Relaxed surfaces of ScPtGe (Pnma)

Miller indices refer to the conventional cell with roughly a = 6.6 Å, b = 4.2 Å, c = 7.4 Å. A slab's termination, or an adsorbate's site, needn't be the most stable one. Unless it was free, the lattice is the bulk crystal's, which may come from another functional.

A (211) slab (20 Ge, 20 Pt and 20 Sc atoms), relaxed in r2SCAN:
60
Lattice="8.5482 0 0 -4.164 9.8968 0 0 0 26.0703" pbc="T T F"
Ge -1.11 6.167 7.81
Ge 3.323 9.835 7.844
Ge 3.188 0.01 7.853
Pt 1.095 5.157 7.868
Sc -3.15 7.989 7.924
Sc 2.987 2.997 8.246
Pt 5.425 4.816 8.241
Sc 1.183 8.116 8.167
Ge 3.31 6.005 8.313
Pt 5.345 1.112 8.425
Sc -0.743 3.152 8.402
Pt 1.052 0.948 8.716
Pt -1.018 7.974 9.845
Ge 5.392 3.05 9.938
Pt 3.261 7.749 10.179
Sc 0.821 5.674 10.419
Sc 7.168 0.766 10.572
Ge 1.149 2.585 10.565
Sc 5.697 5.939 10.625
Sc 3.471 0.894 10.739
Ge -3.156 8.957 10.68
Pt 3.246 3.933 10.88
Ge 1.082 8.432 11.211
Pt -1.05 3.569 11.267
Ge 3.302 6.026 12.18
Pt 1.105 0.801 12.461
Pt 5.313 0.435 12.825
Ge -0.979 5.455 12.844
Sc 5.061 3.428 12.903
Sc -1.285 8.394 12.93
Sc 3.587 8.679 13.14
Ge 7.445 1.721 13.227
Sc 1.405 3.748 13.167
Pt 1.153 6.741 13.245
Pt 5.361 6.375 13.609
Ge 3.165 1.15 13.89
Pt -1.032 3.607 14.803
Ge 1.22 8.641 14.86
Pt 3.22 3.243 15.19
Sc 2.996 6.282 15.331
Sc 0.769 1.237 15.445
Ge -3.09 8.116 15.39
Ge 5.317 4.591 15.505
Sc -0.701 6.411 15.499
Sc 5.645 1.502 15.652
Pt -0.958 9.324 15.891
Ge 1.075 4.126 16.132
Pt 3.32 9.099 16.225
Pt 5.414 6.228 17.354
Pt 1.121 6.064 17.645
Sc -1.339 4.024 17.669
Ge 3.156 1.172 17.757
Pt 1.041 2.36 17.83
Sc 3.479 4.179 17.824
Sc 1.119 8.957 17.903
Sc -3.096 9.084 18.146
Pt 5.371 2.019 18.203
Ge -1.021 7.238 18.226
Ge 3.278 7.167 18.218
Ge 7.577 1.009 18.26

A (112) slab (20 Ge, 20 Pt and 20 Sc atoms), relaxed in r2SCAN:
60
Lattice="7.8672 0 0 -3.3428 10.2953 0 0 0 26.6731" pbc="T T F"
Ge -0.995 5.215 7.462
Ge 3.83 8.064 7.728
Pt -2.736 10.165 7.806
Sc 2.812 2.056 8.044
Pt 5.517 3.202 8.038
Sc 1.087 7.058 7.959
Ge -0.367 9.495 8.379
Pt 1.183 4.264 8.547
Ge -0.063 2.103 8.608
Sc 3.953 5.386 8.632
Sc 5.616 0.226 8.701
Pt -1.647 7.311 8.801
Pt 2.783 7.979 10.062
Ge 4.534 2.769 10.208
Sc -2.732 9.859 10.347
Sc -1.129 4.68 10.394
Pt 3.316 0.632 10.518
Ge 1.756 5.752 10.45
Pt 6.84 1.805 11
Ge 5.025 7.046 11
Sc 0.008 8.098 11.089
Sc 1.654 2.913 11.155
Pt 3.986 4.829 11.503
Ge 2.276 9.953 11.486
Pt 0.53 5.463 12.578
Ge 2.272 0.342 12.733
Sc 2.801 7.36 12.934
Sc 4.491 2.197 13.007
Ge -0.539 3.262 12.993
Pt -2.26 8.468 12.985
Sc 7.329 0.472 13.739
Ge 2.802 4.57 13.681
Sc 5.639 5.635 13.667
Pt 1.179 9.66 13.688
Ge -0.01 7.49 13.94
Pt 1.733 2.369 14.095
Pt 6.144 3.003 15.17
Ge 4.51 8.175 15.187
Sc 0.609 4.919 15.518
Sc -1.089 10.029 15.584
Ge 5.104 0.786 15.673
Pt 3.29 6.028 15.673
Ge 0.506 2.081 16.223
Pt -1.054 7.2 16.155
Sc 3.391 3.153 16.279
Sc 1.652 8.268 16.326
Ge 5.595 5.063 16.465
Pt 4.004 10.148 16.611
Pt 3.91 0.521 17.872
Sc 6.177 2.446 18.041
Sc 4.514 7.606 17.972
Pt 1.079 3.568 18.126
Ge 2.325 5.729 18.066
Ge -0.714 8.632 18.295
Pt 4.613 4.63 18.635
Sc -0.55 5.776 18.629
Sc 1.175 0.774 18.714
Pt 1.655 7.963 18.868
Ge 2.957 10.064 18.945
Ge 3.257 2.617 19.211

A (010) slab (12 Ge, 12 Pt and 12 Sc atoms), relaxed in r2SCAN:
36
Lattice="6.6405 0 0 0 7.4347 0 0 0 25.4467" pbc="T T F"
Ge 2.573 0.355 7.184
Ge 5.893 3.363 7.184
Pt 4.996 1.034 7.556
Pt 1.676 2.683 7.556
Sc 3.354 4.919 7.685
Sc 0.034 6.233 7.685
Pt 5.287 4.322 9.546
Ge 1.25 4.361 9.498
Pt 1.966 6.83 9.546
Ge 4.571 6.791 9.498
Sc 0.046 1.556 9.619
Sc 3.367 2.162 9.619
Pt 4.702 0.602 11.661
Ge 2.025 0.678 11.676
Ge 5.345 3.039 11.676
Pt 1.381 3.116 11.661
Sc 3.324 5.228 11.663
Sc 0.004 5.924 11.663
Sc 6.636 1.511 13.783
Sc 3.316 2.206 13.783
Pt 5.259 4.319 13.785
Ge 1.295 4.396 13.771
Pt 1.939 6.833 13.785
Ge 4.615 6.756 13.771
Sc 3.274 5.273 15.828
Sc 6.594 5.879 15.828
Ge 2.07 0.643 15.949
Pt 4.674 0.605 15.901
Pt 1.354 3.112 15.901
Ge 5.39 3.074 15.949
Sc 6.607 1.201 17.762
Sc 3.286 2.516 17.762
Pt 4.965 4.752 17.89
Pt 1.645 6.4 17.89
Ge 0.747 4.072 18.263
Ge 4.067 7.08 18.263

A (213) slab (24 Ge, 24 Pt and 24 Sc atoms), relaxed in r2SCAN:
72
Lattice="10.7371 0 0 -0.7918 10.7954 0 0 0 25.3817" pbc="T T F"
Ge 9.928 8.976 7.467
Ge 1.555 5.563 7.571
Pt 0.829 10.711 7.818
Pt -0.157 3.883 7.861
Sc 9.194 6.41 8.106
Sc 9.491 0.935 8.178
Sc 3.779 6.771 8.609
Sc 4.209 1.417 8.7
Ge 1.383 2.131 8.774
Ge 2.765 9.434 8.824
Pt 3.052 3.988 8.933
Pt 1.009 7.606 8.909
Ge 8.519 3.562 9.092
Ge 6.563 7.053 9.058
Pt 6.932 1.691 9.321
Pt 8.19 8.943 9.256
Sc 5.77 4.322 9.834
Sc 5.417 9.748 9.787
Sc 0.09 10.25 10.248
Sc 0.365 4.813 10.299
Ge 9.9 7.521 10.636
Ge 8.627 0.188 10.68
Pt 10.377 1.994 10.658
Pt 8.297 5.567 10.653
Ge 3.368 5.201 11.073
Pt 5.001 7.089 11.101
Pt 2.889 10.672 11.088
Ge 5.421 1.653 11.278
Sc 2.103 7.883 11.444
Sc 2.473 2.453 11.557
Sc 7.442 8.349 12.041
Sc 7.907 2.964 12.09
Ge 4.553 9.136 12.433
Pt 7.073 0.141 12.629
Pt 5.015 3.736 12.568
Ge 6.642 5.631 12.552
Ge -0.012 3.273 12.83
Pt 1.616 5.167 12.814
Pt -0.443 8.763 12.753
Ge 1.285 10.563 12.949
Sc 9.926 0.555 13.34
Sc 9.46 5.94 13.292
Sc 4.157 6.451 13.825
Sc 4.527 1.021 13.938
Ge 1.209 7.251 14.104
Pt 1.629 1.815 14.281
Ge 3.263 3.702 14.309
Pt 2.949 9.027 14.294
Ge 7.467 1.383 14.745
Pt 9.07 3.337 14.728
Pt 6.99 6.91 14.724
Ge 8.74 8.716 14.702
Sc 6.265 4.091 15.083
Sc 5.748 9.449 15.133
Sc 0.861 4.581 15.548
Sc 0.421 9.951 15.595
Pt -0.302 7.213 16.061
Pt 8.386 10.756 16.126
Ge 0.068 1.851 16.324
Ge 8.849 5.342 16.29
Pt 3.578 4.915 16.448
Pt 5.621 1.297 16.473
Ge 5.247 6.773 16.608
Ge 3.073 10.265 16.558
Sc 2.421 7.487 16.682
Sc 2.851 2.133 16.773
Sc 7.876 7.969 17.203
Sc 8.173 2.494 17.276
Pt 6.787 5.021 17.521
Pt 5.01 8.988 17.564
Ge 5.075 3.341 17.811
Ge 6.647 10.723 17.914

A (212) slab (20 Ge, 20 Pt and 20 Sc atoms), relaxed in r2SCAN:
60
Lattice="9.9685 0 0 4.4235 9.7835 0 0 0 25.3786" pbc="T T F"
Ge 8.115 2.867 7.476
Sc 10.053 5.18 7.952
Ge 1.098 0.107 8.138
Sc 8.337 0.247 8.186
Pt 7.202 4.999 8.178
Pt 10.365 2.443 8.474
Ge 11.874 7.383 8.518
Pt 2.905 5.115 8.696
Sc 4.977 7.216 8.834
Pt 6.261 2.085 9.065
Sc 3.263 2.052 9.161
Ge 5.11 4.28 9.328
Ge 8.029 6.87 9.45
Pt 7.155 9.111 9.804
Sc 9.991 9.131 9.856
Ge 11.251 3.93 10.206
Sc 8.281 3.953 10.349
Pt 10.209 6.21 10.521
Pt 13.025 8.588 10.564
Ge 7.534 1.046 10.94
Sc 0.57 1.099 10.915
Pt 6.141 5.718 11.204
Sc 3.284 5.778 11.311
Ge 5.325 8.053 11.492
Ge 3.572 0.601 11.725
Pt 2.643 2.908 12.003
Sc 5.51 2.925 11.963
Ge 11.313 7.605 12.284
Sc 8.305 7.525 12.356
Pt 5.814 0.053 12.676
Pt 8.578 2.454 12.702
Sc 10.51 4.766 13.023
Ge 7.502 4.685 13.094
Pt 6.204 9.383 13.376
Sc 13.305 9.365 13.415
Ge 10.82 1.906 13.654
Ge 3.522 4.237 13.886
Sc 5.563 6.512 14.068
Pt 12.675 6.573 14.175
Ge 6.858 1.461 14.439
Sc 3.853 1.408 14.464
Pt 5.79 3.703 14.815
Pt 8.607 6.081 14.857
Sc 10.534 8.338 15.03
Ge 7.565 8.36 15.172
Sc 8.825 3.16 15.523
Pt 1.692 3.18 15.575
Ge 10.786 5.421 15.929
Ge 3.737 8.011 16.05
Sc 1.161 0.455 16.218
Pt 8.131 0.422 16.314
Sc 3.87 5.075 16.544
Pt 5.942 7.176 16.683
Pt 4.027 0.064 16.904
Ge 6.941 4.907 16.861
Sc 6.055 2.26 17.193
Ge 3.325 2.4 17.241
Pt 11.613 7.292 17.201
Sc 8.762 7.111 17.427
Ge 10.7 9.423 17.902

A (103) slab (20 Ge, 20 Pt and 20 Sc atoms), relaxed in r2SCAN:
60
Lattice="4.2187 0 0 0 21.2635 0 0 0 26.3806" pbc="T T F"
Ge 3.164 0.527 7.651
Pt 1.055 11.292 8.154
Ge 1.055 13.79 8.345
Sc 1.055 4.581 8.423
Ge 3.164 10.196 8.455
Sc 3.164 15.63 8.507
Pt 3.164 2.874 8.617
Pt 1.055 20.973 8.722
Sc 3.164 18.971 8.893
Sc 1.055 8.276 9.076
Ge 3.164 6.276 9.388
Pt 3.164 12.934 9.421
Ge 1.055 2.062 9.639
Pt 1.055 17.072 9.674
Sc 1.055 11.129 10.694
Ge 1.055 19.518 10.726
Sc 3.164 0.429 10.809
Pt 3.164 9.099 10.754
Pt 1.055 5.999 10.883
Sc 3.164 3.843 11.125
Ge 3.164 16.69 11.105
Sc 1.055 14.565 11.151
Ge 1.055 8.42 11.943
Ge 3.164 12.759 11.973
Pt 3.164 19.133 11.957
Pt 1.055 1.948 12.142
Sc 3.164 6.724 12.804
Ge 1.055 4.511 12.909
Sc 1.055 17.388 13.017
Pt 3.164 15.187 13.102
Pt 1.055 12.298 13.278
Sc 3.164 10.096 13.364
Ge 3.164 1.711 13.471
Sc 1.055 20.761 13.577
Pt 3.164 4.273 14.239
Pt 1.055 8.351 14.424
Ge 1.055 14.726 14.408
Ge 3.164 19.065 14.438
Sc 3.164 12.92 15.23
Sc 1.055 2.378 15.256
Ge 1.055 10.795 15.276
Pt 3.164 0.223 15.497
Sc 1.055 5.792 15.571
Pt 1.055 18.385 15.627
Ge 3.164 7.966 15.655
Sc 3.164 16.356 15.687
Ge 3.164 4.159 16.742
Pt 3.164 10.413 16.707
Pt 1.055 14.551 16.959
Ge 1.055 21.209 16.992
Sc 3.164 19.208 17.305
Sc 1.055 8.514 17.488
Pt 3.164 6.512 17.658
Pt 1.055 3.347 17.764
Sc 1.055 11.855 17.874
Ge 1.055 17.289 17.926
Sc 3.164 1.64 17.958
Ge 3.164 13.695 18.035
Pt 3.164 16.193 18.226
Ge 1.055 5.694 18.73

A (302) slab (24 Ge, 24 Pt and 24 Sc atoms), relaxed in r2SCAN:
72
Lattice="4.2187 0 0 0 25.9586 0 0 0 27.3899" pbc="T T F"
Ge 3.164 22.934 7.972
Pt 1.055 24.121 8.003
Sc 3.164 0.135 8.109
Ge 3.164 3.112 8.436
Sc 1.055 4.906 8.835
Pt 1.055 1.951 9.011
Ge 1.055 19.377 9.042
Pt 3.164 20.68 9.068
Sc 3.164 17.694 9.231
Ge 3.164 6.703 9.378
Pt 1.055 7.903 9.716
Sc 3.164 9.878 9.91
Sc 1.055 22.273 10.014
Ge 1.055 25.626 9.975
Ge 3.164 12.922 10.249
Pt 3.164 24.456 10.52
Pt 3.164 4.535 10.846
Sc 1.055 14.719 10.827
Pt 1.055 11.761 10.893
Pt 1.055 17.591 11.039
Sc 3.164 1.351 11.115
Ge 1.055 3.291 11.325
Sc 3.164 19.762 11.561
Ge 1.055 9.39 11.666
Sc 1.055 6.246 11.898
Ge 3.164 16.607 11.986
Ge 3.164 22.679 12.233
Pt 3.164 8.343 12.456
Pt 3.164 14.204 12.669
Sc 1.055 24.643 12.655
Pt 1.055 21.502 12.825
Sc 3.164 11.149 12.891
Pt 1.055 1.556 13.159
Ge 1.055 13.09 13.308
Ge 1.055 19.042 13.34
Sc 3.164 3.595 13.508
Sc 1.055 15.976 13.882
Ge 3.164 0.529 14.05
Ge 3.164 6.481 14.082
Pt 3.164 18.015 14.231
Sc 1.055 8.422 14.499
Pt 3.164 24.028 14.565
Pt 1.055 5.366 14.721
Sc 3.164 20.887 14.735
Pt 1.055 11.228 14.934
Ge 1.055 22.85 15.157
Ge 1.055 2.964 15.404
Sc 3.164 13.325 15.492
Ge 3.164 10.181 15.723
Sc 1.055 25.768 15.829
Ge 3.164 16.28 16.065
Sc 1.055 18.22 16.275
Pt 3.164 1.98 16.35
Pt 3.164 7.81 16.497
Pt 1.055 15.035 16.544
Sc 3.164 4.852 16.563
Pt 1.055 21.073 16.87
Ge 1.055 6.649 17.141
Ge 3.164 19.903 17.415
Sc 3.164 23.257 17.376
Sc 1.055 9.692 17.479
Pt 3.164 11.668 17.674
Ge 1.055 12.867 18.012
Sc 1.055 1.876 18.159
Ge 3.164 0.194 18.348
Pt 1.055 24.849 18.322
Pt 3.164 17.62 18.379
Sc 3.164 14.665 18.555
Ge 1.055 16.459 18.954
Sc 1.055 19.435 19.281
Pt 3.164 21.408 19.387
Ge 1.055 22.595 19.418
